Relaxed structures: amorphous Zn65Al14Si13Sn8 oxide

A learned potential made each cell by melting and quenching, and DFT then relaxed it at 0 K.

A cell of the glass, with its volume free (Al6O55Si6Sn3Zn28), relaxed in r2SCAN+rVV10:
98
Lattice="10.5512 0 0 0 10.5512 0 0 0 10.5512" pbc="T T T"
Si 7.259 2.251 0.205
Al 9.672 0.244 0.284
O 3.469 1.035 0.294
Zn 9.619 4.806 0.338
O 2.903 6.206 0.285
O 0.258 1.613 0.369
Zn 4.587 5.019 0.491
O 3.334 9.04 0.541
O 7.933 0.77 0.569
O 5.856 7.843 1.269
O 6.293 2.712 1.421
O 8.703 7.757 1.492
O 1.184 7.667 1.867
Al 4.423 8.588 1.888
O 2.035 2.55 2.088
O 10.019 0.016 2.228
O 9.679 5.063 2.248
Zn 10.519 1.996 2.32
O 4.057 4.755 2.298
Zn 2.573 6.314 2.321
Zn 3.322 0.864 2.402
Al 7.2 7.72 2.374
Zn 0.966 9.403 2.51
O 4.855 10.159 2.525
Zn 10.183 6.825 2.606
Al 6.004 2.458 3.121
O 3.851 7.589 3.204
O 7.013 6.32 3.318
Zn 8.105 4.685 3.356
O 7.321 9.081 3.455
O 9.46 2.852 3.625
Zn 5.287 5.642 3.611
O 2.182 10.313 3.649
O 4.307 2.078 3.728
Sn 2.961 3.658 3.66
O 1.716 5.309 3.842
Zn 9.076 9.781 3.809
Al 6.043 10.168 3.815
O 6.846 1.148 3.937
O 6.459 3.88 3.986
Zn 0.079 4.312 4.119
O 9.882 7.917 4.197
Zn 3.277 8.857 4.645
Zn 1.06 0.871 4.902
Zn 8.446 1.882 4.937
O 1.569 2.805 4.927
O 4.111 4.767 4.992
O 9.266 5.46 5.175
O 9.746 0.358 5.304
O 5.083 9.711 5.26
Si 9.287 7.093 5.471
Zn 4.237 0.968 5.586
Zn 2.751 5.916 5.733
Zn 5.698 3.754 5.859
O 2.413 7.782 5.968
O 7.931 7.69 6.1
O 2.482 0.528 6.258
O 7.52 2.878 6.292
Zn 6.335 8.732 6.581
Zn 8.705 4.308 6.801
O 10.275 7.281 6.805
O 4.929 2.117 6.883
Zn 1.377 3.17 6.873
Al 1.246 8.047 7.233
Zn 9.393 10.494 7.196
O 2.192 4.859 7.298
O 7.358 10.258 7.301
Zn 6.741 1.517 7.377
O 10.108 3.163 7.352
O 5.282 4.697 7.559
O 0.802 9.746 7.603
Si 2.024 0.283 7.788
O 5.801 7.372 7.94
O 7.765 5.515 7.994
Zn 8.687 7.194 8.05
Si 6.18 5.796 8.299
O 1.736 1.734 8.491
Zn 4.797 3.057 8.575
O 1.739 7.32 8.738
O 3.161 10.079 8.661
O 9.284 0.577 9.017
Zn 9.732 2.5 9.064
Sn 2.12 5.385 9.19
Zn 7.331 10.363 9.323
O 6.387 2.082 9.36
O 8.007 8.377 9.535
O 3.469 3.742 9.797
O 5.481 9.862 9.836
O 5.918 5.756 9.92
O 9.807 6.535 9.943
Zn 5.979 7.885 9.89
O 0.812 4.101 10.046
Si 3.938 10.205 10.078
O 8.492 3.287 10.43
Sn 2.022 2.47 10.506
Si 9.246 7.927 10.533
Zn 1.705 7.982 10.546
O 10.346 9.133 10.512

A cell of the glass, with its volume free (Al6O55Si5Sn4Zn28), relaxed in r2SCAN+rVV10:
98
Lattice="10.4336 0 0 0 10.4336 0 0 0 10.4336" pbc="T T T"
Zn 0.129 9.368 0.019
Zn 0.794 6.386 0.158
O 3.415 10.402 0.286
O 0.818 2.046 0.355
O 9.182 4.191 0.545
Zn 7.313 3.56 0.932
O 9.153 10.136 0.954
Zn 4.543 1.5 1.117
O 7.42 7.562 1.103
O 4.925 8.441 1.117
Sn 2.922 8.852 1.395
Zn 1.863 3.401 1.48
Si 4.619 5.02 1.466
Zn 10.087 1.185 1.736
O 5.432 3.63 1.678
O 10.247 6.249 1.846
O 1.005 8.964 1.774
O 8.036 1.998 1.947
O 3.092 4.955 2.019
Si 6.094 7.652 1.961
Si 9.599 4.763 2.052
O 3.071 2.053 2.311
O 5.403 6.189 2.33
O 5.735 0.737 2.549
O 0.294 3.761 2.711
O 8.204 4.738 2.83
Zn 0.081 7.786 3.016
Si 7.044 1.501 3.131
O 3.153 9.692 3.298
Al 2.385 0.901 3.485
O 0.604 1.027 3.481
O 6.255 8.269 3.459
Zn 4.401 2.984 3.609
Zn 5.105 9.791 3.75
Zn 2.399 5.218 3.941
O 6.35 2.694 4.102
O 7.791 0.644 4.29
O 1.472 6.914 4.276
O 9.521 8.607 4.397
Zn 0.405 2.754 4.487
Zn 7.481 4.314 4.515
Zn 5.258 6.391 4.521
Zn 9.627 0.047 4.588
O 4.192 4.7 4.571
O 3.013 1.924 4.801
Zn 7.838 7.887 4.815
O 7.061 6.132 5.107
Zn 2.426 8.379 5.07
O 1.108 4.337 5.295
O 5.035 0.009 5.54
Zn 0.313 6.079 5.624
O 4.115 7.529 5.603
Zn 6.481 1.377 5.735
O 10.025 1.532 6.02
O 2.101 9.97 6.035
O 7.806 3.746 6.387
Zn 4.526 4.241 6.399
Sn 3.483 0.967 6.494
O 7.072 8.727 6.518
Zn 5.134 8.837 6.722
O 5.054 2.463 6.825
O 9.38 6.586 6.78
Zn 7.593 5.767 7.003
Zn 1.506 3.659 7.098
Zn 0.688 0.247 7.216
Zn 3.716 6.559 7.294
O 7.498 0.81 7.386
Sn 8.893 2.493 7.422
O 9.486 9.378 7.446
O 5.522 5.526 7.469
O 2.983 4.799 7.586
O 1.464 7.495 7.583
Si 7.866 9.631 7.596
O 2.028 1.812 7.65
Al 10.177 7.728 7.814
O 10.301 3.762 8.111
O 4.511 0.327 8.151
O 4.112 8.235 8.35
Sn 5.385 2.061 8.794
Al 2.395 8.423 8.76
O 1.35 9.855 8.991
Al 6.012 5.248 9.117
O 7.417 6.253 9.075
O 7.412 9.13 9.103
O 9.023 1.978 9.342
O 6.573 3.583 9.38
Zn 3.033 4.423 9.468
Zn 2.235 1.206 9.631
O 9.801 7.6 9.578
Zn 5.075 9.55 9.706
O 3.759 2.62 9.848
Al 10.301 3.312 9.863
Al 8.033 7.625 9.925
O 1.275 4.541 10.241
O 6.053 0.873 10.253
O 4.678 5.44 10.303
O 2.35 7.565 10.331
Zn 7.934 0.72 10.422

A cell of the glass, with its volume free (Al6O55Si6Sn3Zn28), relaxed in r2SCAN+rVV10:
98
Lattice="10.6859 0 0 0 10.6859 0 0 0 10.6859" pbc="T T T"
O 5.959 1.952 0.117
O 8.772 2.231 0.197
O 3.798 4.21 0.197
Zn 9.776 0.331 0.364
O 1.195 3.823 0.381
O 8.636 7.363 0.527
O 6.171 9.465 0.457
O 1.955 6.049 0.726
Al 7.826 8.996 0.885
Zn 2.833 7.766 0.981
Zn 5.044 0.203 1.099
O 7.126 5.242 1.052
O 4.748 7.192 1.14
O 3.365 1.132 1.342
Zn 5.106 5.332 1.478
O 9.958 4.92 1.788
O 8.829 10.093 1.791
Zn 9.409 3.075 1.869
Al 1.046 5.005 1.91
Zn 1.784 0.123 1.959
O 0.101 1.388 2.031
Zn 3.555 2.903 1.999
O 1.598 8.83 2.06
Sn 8.495 6.274 2.292
O 7.167 8.004 2.529
Al 5.377 8.125 2.505
O 4.981 3.898 2.7
O 4.861 9.774 2.796
O 2.013 3.836 2.985
Zn 9.229 0.618 3.177
O 8.299 2.348 3.224
O 1.218 6.188 3.304
Al 0.769 7.914 3.325
Zn 6.626 3.453 3.39
O 9.659 7.622 3.427
Zn 1.043 2.169 3.567
O 7.881 5.075 3.742
O 4.817 7.04 3.735
O 2 0.543 3.996
Zn 7.962 8.753 4.133
Zn 3.772 10.584 4.053
O 0.094 3.402 4.769
Sn 1.61 4.844 4.842
O 10.026 10.451 4.816
Zn 8.771 3.34 4.892
O 1.04 8.419 5.018
O 7.542 10.479 4.958
Zn 6.055 0.951 5.318
O 6.552 2.727 5.267
Si 4.67 6.594 5.257
Zn 7.506 5.777 5.497
O 3.122 6.093 5.533
Zn 9.979 7.455 5.532
Zn 1.216 10.309 5.562
O 5.637 5.365 5.656
O 4.4 0.299 5.795
O 8.095 7.605 5.809
Si 8.874 0.146 5.898
O 9.066 1.724 6.206
O 0.487 6.03 6.189
O 5.119 7.81 6.224
O 2.221 3.536 6.251
Zn 0.423 2.456 6.541
Zn 5.593 3.672 6.537
O 8.472 4.486 6.515
Zn 1.958 7.354 6.465
Zn 4.587 9.532 6.986
O 1.176 0.739 7.175
Zn 6.794 7.79 7.287
O 2.759 8.81 7.321
O 8.808 9.987 7.255
Zn 10.084 5.158 7.534
Zn 8.405 2.897 7.657
Al 2.876 3.7 7.84
O 10.331 3.335 8.146
O 4.6 3.53 8.054
O 6.167 9.48 8.193
Al 7.696 10.261 8.586
Si 1.628 0.916 8.744
O 7.535 1.34 8.754
O 2.243 5.032 8.812
O 2.498 2.293 8.887
O 9.304 6.257 8.885
Si 2.339 8.865 8.9
O 6.381 6.823 8.951
O 0.843 8.368 9.052
O 7.382 3.801 9.301
O 2.612 10.435 9.278
Zn 9.823 8.003 9.623
O 0.355 0.973 9.753
Zn 4.461 2.677 9.795
O 3.404 8.077 9.809
Sn 7.696 5.742 9.898
Zn 5.338 8.158 9.939
O 8.602 9.579 9.939
Zn 10.654 2.89 9.952
Si 7.355 2.33 10.059
Si 2.345 4.817 10.396

A cell of the glass, with its volume free (Al6O55Si5Sn4Zn28), relaxed in r2SCAN+rVV10:
98
Lattice="10.518 0 0 0 10.518 0 0 0 10.518" pbc="T T T"
O 0.321 0.864 0.116
O 7.099 4.902 0.11
Zn 6.911 8.933 0.068
Zn 5.757 6.412 0.198
Zn 1.56 4.679 0.337
Al 8.917 5.373 0.276
Al 7.177 1.271 0.477
Zn 3.886 2.372 0.532
O 5.844 2.456 0.472
O 3.583 0.392 0.56
O 9.734 6.96 0.588
O 8.265 2.483 1.016
O 1.843 8.471 1.012
Zn 1.658 10.394 0.97
Zn 10.158 2.303 1.16
O 4.138 6.321 1.153
O 7.126 10.338 1.382
Al 7.184 3.737 1.532
O 6.799 7.605 1.51
O 8.627 4.828 2.003
Zn 0.404 7.485 2.044
Zn 3.35 7.855 2.004
O 1.364 5.672 2.152
O 0.887 3.035 2.509
Zn 4.03 0.338 2.578
O 3.492 2.373 2.561
Zn 4.927 5.425 2.597
Zn 8.617 9.959 2.609
O 6.142 3.964 2.882
O 4.524 9.062 2.93
O 1.861 0.463 2.963
O 9.368 1.225 2.972
Zn 7.708 6.218 3.027
Al 6.099 8.346 3.009
O 10.135 8.899 2.977
Si 1.993 2.091 3.219
Zn 10.162 4.498 3.245
Si 2.208 5.679 3.601
O 3.543 4.808 3.784
O 5.977 6.73 3.798
O 2.515 7.273 3.817
Zn 4.797 3.049 4.017
O 9.324 6.198 4.02
O 7.14 9.409 3.965
Zn 0.824 9.675 4.167
Si 9.13 1.606 4.487
O 4.62 1.043 4.565
O 1.124 5.09 4.662
O 2 2.248 4.881
O 9.746 3.059 4.93
O 7.549 1.659 4.953
Zn 3.49 8.165 5.24
Sn 6.213 0.043 5.317
O 9.783 0.308 5.296
Zn 5.576 5.776 5.476
O 5.453 3.801 5.742
O 2.044 9.524 5.67
Zn 3.042 0.658 5.831
Sn 9.256 6.447 5.932
Sn 0.914 3.646 6.024
O 9.842 8.32 6.143
O 4.985 9.149 6.059
Zn 7.133 2.994 6.337
O 7.337 6.297 6.316
O 4.036 6.553 6.502
Si 9.386 9.826 6.538
O 7.783 9.948 6.847
O 10.287 5.111 6.947
O 5.971 1.239 7.078
Zn 4.51 2.637 7.084
O 2.626 3.859 7.213
Zn 1.386 9.111 7.521
O 0.457 2.593 7.72
O 10.333 10.316 7.735
O 3.129 1.251 7.815
Zn 4.874 8.204 7.767
O 7.782 3.787 7.948
Sn 3.747 5.393 8.127
Zn 7.104 5.732 8.128
Al 6.82 0.147 8.174
Al 2.068 2.557 8.468
Zn 9.684 3.906 8.475
O 3.062 8.785 8.491
O 4.822 3.803 8.621
O 5.442 6.563 8.796
O 0.426 7.877 8.84
O 8.72 6.276 9.066
O 5.752 9.595 9.065
Zn 3.827 10.405 9.247
O 7.747 1.031 9.335
Zn 6.519 3.382 9.357
O 2.381 5.82 9.445
Zn 9.589 0.166 9.47
Si 9.561 7.596 9.585
O 8.611 8.909 9.611
Zn 2.149 7.657 9.829
O 2.384 3.051 10.103
O 10.173 4.204 10.336

A cell of the glass, with its volume free (Al6O55Si6Sn3Zn28), relaxed in r2SCAN+rVV10:
98
Lattice="10.4855 0 0 0 10.4855 0 0 0 10.4855" pbc="T T T"
O 2.601 5.312 0.224
Al 8.741 6.92 0.202
O 6.851 2.554 0.344
Al 7.763 1.076 0.7
O 5.298 6.011 0.74
O 1.381 9.849 0.746
O 3.735 3.021 0.771
Zn 6.186 9.343 0.789
Zn 3.266 9.58 0.766
O 10.425 7.207 0.937
O 9.486 1.294 1.069
O 8.569 5.354 1.14
Zn 9.602 3.328 1.201
Zn 1.013 5.724 1.225
O 4.604 0.345 1.326
O 7.521 7.703 1.345
Zn 4.004 4.757 1.634
O 2.755 7.835 1.693
Si 6.192 6.803 1.823
O 0.87 3.933 1.955
O 7.281 0.104 2.099
Zn 0.905 8.483 2.155
Zn 3.919 1.813 2.341
O 5.414 8.072 2.506
Zn 9.67 0.525 2.928
Al 8.321 5.156 2.873
O 8.63 3.451 2.984
O 6.653 5.764 2.991
O 3.883 5.596 3.331
Zn 5.712 10.347 3.264
Si 1.269 3.228 3.381
Zn 8.509 8.099 3.352
O 2.853 2.894 3.47
Sn 3.671 7.651 3.493
O 10.143 9.161 3.468
O 0.443 1.865 3.643
O 5.455 1.807 3.693
Zn 7.205 2.502 3.787
O 9.145 6.318 3.893
O 4.059 9.575 4.199
O 1.901 7.157 4.27
O 0.944 4.263 4.633
Zn 5.493 5.294 4.562
O 7.37 9.219 4.558
O 8.554 1.167 4.67
Zn 4.197 2.538 4.976
Zn 2.614 5.272 4.963
O 6.982 4.073 5.105
Zn 0.563 8.261 5.176
Zn 10.003 2.441 5.297
O 4.938 7.131 5.288
Zn 10.083 5.55 5.377
Si 8.004 10.401 5.554
O 4.233 4.275 5.729
Al 3.309 10.008 5.743
Zn 6.033 8.71 5.887
O 1.646 9.631 5.898
O 3.524 1.18 6.119
O 6.706 0.292 6.454
O 9.176 3.975 6.529
O 9.195 9.744 6.483
Si 7.585 4.4 6.555
O 0.209 6.868 6.661
O 0.685 2.128 6.814
O 7.496 6.023 6.817
O 2.712 6.179 6.809
Al 4.09 7.206 6.86
Zn 0.636 0.236 7.004
O 4.179 8.974 6.963
Zn 4.813 4.488 7.548
Si 1.34 6.311 7.73
Zn 3.477 1.932 7.779
O 6.699 3.704 7.753
O 6.873 8.41 7.824
Zn 6.786 1.702 7.932
O 5.201 6.423 8.025
Si 6.836 6.794 8.112
O 8.697 1.461 8.205
Sn 10.289 3.107 8.295
O 0.936 4.849 8.285
Sn 8.699 9.854 8.515
O 3.631 3.562 8.635
Zn 5.205 9.643 8.563
O 5.045 1.076 8.674
O 0.212 10.234 8.821
O 1.876 7.348 8.886
O 9.183 8.154 9.444
O 7.48 6.193 9.46
O 1.312 2.487 9.658
O 9.287 3.763 9.803
Zn 0.646 8.506 9.81
O 7.318 10.349 9.92
Al 2.579 3.679 10.004
Zn 7.449 4.282 10.136
O 4.64 8.65 10.107
Zn 3.589 6.985 10.301
Zn 0.589 0.89 10.435
Zn 5.082 1.86 10.432

A cell of the glass, with its volume free (Al6O58Si6Sn4Zn29), relaxed in r2SCAN+rVV10:
103
Lattice="10.6734 0 0 0 10.6734 0 0 0 10.6734" pbc="T T T"
Zn 0.393 1.593 0.173
O 10.389 3.316 0.152
Zn 2.679 10.112 0.303
Zn 3.616 5.167 0.603
O 9.628 0.232 0.796
O 7.398 3.227 0.816
Zn 6.823 5.216 0.947
O 0.599 5.888 1.226
O 1.151 9.307 1.164
O 6.426 10.573 1.22
Zn 8.034 1.344 1.277
Zn 1.584 7.487 1.321
Si 5.138 0.888 1.466
Zn 7.129 8.519 1.475
O 5.959 6.895 1.644
O 3.708 0.233 1.783
Al 0.129 10.404 2.055
O 0.946 1.348 2.228
O 3.187 4.651 2.384
Zn 9.741 6.127 2.432
O 8.594 7.739 2.377
O 5.501 1.992 2.578
O 9.462 4.301 2.937
O 2.611 7.386 3.023
O 8.391 1.888 3.126
Zn 10.394 2.619 3.086
Zn 4.653 3.662 3.121
O 6.489 4.605 3.128
Zn 2.65 1.141 3.215
Al 7.95 3.609 3.464
Sn 5.891 6.596 3.583
O 10.092 10.082 3.591
Al 2.802 5.736 3.686
O 4.838 8.48 3.838
Si 3.188 8.551 4.044
O 2.392 9.983 4.018
Zn 9.107 8.331 4.131
O 10.419 6.892 4.2
Zn 5.316 1.287 4.445
O 3.541 2.402 4.385
Zn 8.462 0.405 4.477
O 4.385 5.697 4.556
O 6.619 10.627 4.57
O 7.364 6.871 4.916
O 10.617 1.864 4.961
O 1.738 5.397 5.009
Zn 0.674 10.652 4.983
O 8.133 3.591 5.249
Si 0.397 6.191 5.483
O 2.901 7.948 5.524
Zn 5.69 9.355 5.564
O 8.863 9.408 5.737
O 5.487 2.334 6.127
Zn 3.581 3.248 6.137
O 10.229 5.053 6.288
Sn 9.889 3.064 6.377
Zn 3.908 6.542 6.414
O 4.25 10.451 6.408
Si 6.934 6.814 6.5
O 5.628 7.763 6.639
O 0.473 7.339 6.693
O 8.2 1.624 6.922
Sn 7.004 3.439 6.88
O 6.345 5.344 6.942
Zn 2.786 9.316 6.876
O 0.965 10.168 6.886
Al 4.903 1.101 7.337
O 3.484 4.825 7.327
Sn 9.923 8.931 7.284
O 8.186 7.187 7.517
O 0.742 2.732 7.617
Zn 1.585 1.037 7.927
O 3.426 1.907 7.891
O 8.708 3.861 7.968
Zn 1.81 4.248 8.149
O 6.283 0.248 8.152
Zn 9.392 5.699 8.191
O 3 7.823 8.212
Si 7.852 0.806 8.289
O 5.881 3.133 8.503
O 8.996 10.363 8.458
Zn 4.986 4.96 8.664
Zn 1.247 7.169 8.655
O 0.486 5.451 9.043
O 10.452 8.319 9.11
O 5.275 6.871 9.237
Zn 7.234 7.087 9.431
Si 3.949 7.732 9.565
O 7.74 1.662 9.668
O 1.857 0.848 9.893
Zn 3.236 2.293 9.856
Zn 6.029 9.987 9.903
Zn 8.72 3.656 10.001
O 4.228 9.268 10.044
O 8.142 5.58 10.121
Al 6.198 2.86 10.223
O 2.36 3.991 10.182
O 7.499 8.78 10.245
Zn 9.368 9.426 10.249
O 4.958 1.622 10.648
O 5.238 4.396 10.601
O 3.011 6.945 10.648
Al 0.76 4.694 10.657
